Relaxed crystal structures

Bi2TeO6 (Cmce), relaxed in r2SCANh:
{"group": "Cmce", "cell": {"a": 5.364, "b": 16.648, "c": 5.359}, "sites": [["Bi", "8f", 0, 0.1729, 0.4859], ["Te", "4a", 0, 0, 0], ["O", "8e", 0.25, 0.2478, 0.25], ["O", "8e", 0.25, 0.4733, 0.25], ["O", "8f", 0, 0.1091, 0.0768]]}

Sc2TeO6 (P321), relaxed in r2SCANh:
{"group": "P321", "cell": {"a": 8.739, "c": 4.797}, "sites": [["Sc", "3e", 0.3707, 0, 0], ["Sc", "3f", 0.7063, 0, 0.5], ["Te", "1a", 0, 0, 0], ["Te", "2d", "1/3", "2/3", 0.4972], ["O", "6g", 0.0903, 0.2093, 0.2188], ["O", "6g", 0.1248, 0.5809, 0.274], ["O", "6g", 0.2225, 0.4567, 0.7201]]}

SrW2O6 (C2/m), relaxed in r2SCANh:
{"group": "C2/m", "cell": {"a": 5.063, "b": 8.809, "c": 5.637, "beta": 94.4}, "sites": [["Sr", "2a", 0, 0, 0], ["W", "4h", 0, 0.3558, 0.5], ["O", "4i", 0.3676, 0, 0.728], ["O", "8j", 0.1884, 0.1853, 0.3112]]}

SrW2O6 (Pnma), relaxed in r2SCANh:
{"group": "Pnma", "cell": {"a": 11.049, "b": 7.588, "c": 5.596}, "sites": [["Sr", "4c", 0.4487, 0.25, 0.0383], ["W", "8d", 0.3613, 0.5014, 0.5487], ["O", "8d", 0.2713, 0.4692, 0.8346], ["O", "8d", 0.5189, 0.472, 0.7235], ["O", "4c", 0.6321, 0.25, 0.3936], ["O", "4c", 0.3607, 0.25, 0.4914]]}

WMo2O6 (P42/mnm), relaxed in r2SCANh:
{"group": "P4_2/mnm", "cell": {"a": 4.832, "c": 8.886}, "sites": [["W", "2a", 0, 0, 0], ["Mo", "4e", 0, 0, 0.3448], ["O", "4f", 0.2804, 0.2804, 0], ["O", "8j", 0.3067, 0.3067, 0.344]]}

WMo2O6 (P21/c), relaxed in r2SCANh:
{"group": "P2_1/c", "cell": {"a": 16.609, "b": 4.88, "c": 5.636, "beta": 120.77}, "sites": [["Mo", "4e", 0.0752, 0.9933, 0.015], ["Mo", "4e", 0.4107, 0.9892, 0.0182], ["W", "4e", 0.7424, 0.9923, 0.0174], ["O", "4e", 0.0377, 0.2169, 0.2382], ["O", "4e", 0.3692, 0.2166, 0.2333], ["O", "4e", 0.707, 0.2194, 0.2405], ["O", "4e", 0.1305, 0.6938, 0.2979], ["O", "4e", 0.4626, 0.6957, 0.2947], ["O", "4e", 0.7957, 0.7007, 0.2987]]}
